Relaxed structures: P4/mmm MnPt(110) on P63mc ZnS(10-10) [4H polytype]

3 cells of MnPt(110) on 1 of ZnS(10-10), with [001] along [1-210]; the film is strained by +4.0% and +3.6% in the plane and −4.2% along its normal. The learned potential PET-MAD placed the film on the substrate, for up to three pairs of terminations. DFT then relaxed up to 6 Å on each side of the interface, with the rest of the substrate held and the rest of the film rigid, and the same atoms of each slab alone.

The strained slab of P4/mmm MnPt(110) alone (18 Mn and 18 Pt atoms), relaxed in r2SCAN+rVV10:
36
Lattice="3.7959 0 0 0 12.425 0 0 0 23.04" pbc="T T F"
Mn 0 2.971 6.671
Mn 0 7.112 6.671
Mn 0 11.254 6.671
Pt 1.896 0.901 6.829
Pt 1.896 5.043 6.829
Pt 1.896 9.185 6.829
Mn 3.795 0.902 8.624
Pt 1.896 2.972 8.639
Mn 3.795 5.044 8.624
Pt 1.896 7.114 8.639
Mn 3.795 9.185 8.624
Pt 1.896 11.256 8.639
Pt 1.897 0.901 10.554
Mn 3.795 2.972 10.553
Pt 1.897 5.043 10.554
Mn 3.795 7.114 10.553
Pt 1.897 9.184 10.554
Mn 3.795 11.255 10.553
Mn 3.795 0.901 12.477
Pt 1.897 2.972 12.477
Mn 3.795 5.043 12.477
Pt 1.897 7.113 12.477
Mn 3.795 9.184 12.477
Pt 1.897 11.255 12.477
Pt 1.897 0.901 14.39
Mn 3.795 2.972 14.39
Pt 1.897 5.043 14.39
Mn 3.795 7.113 14.39
Pt 1.897 9.184 14.39
Mn 3.795 11.255 14.39
Mn 3.795 0.901 16.304
Pt 1.897 2.972 16.304
Mn 3.795 5.043 16.304
Pt 1.897 7.113 16.304
Mn 3.795 9.184 16.304
Pt 1.897 11.255 16.304
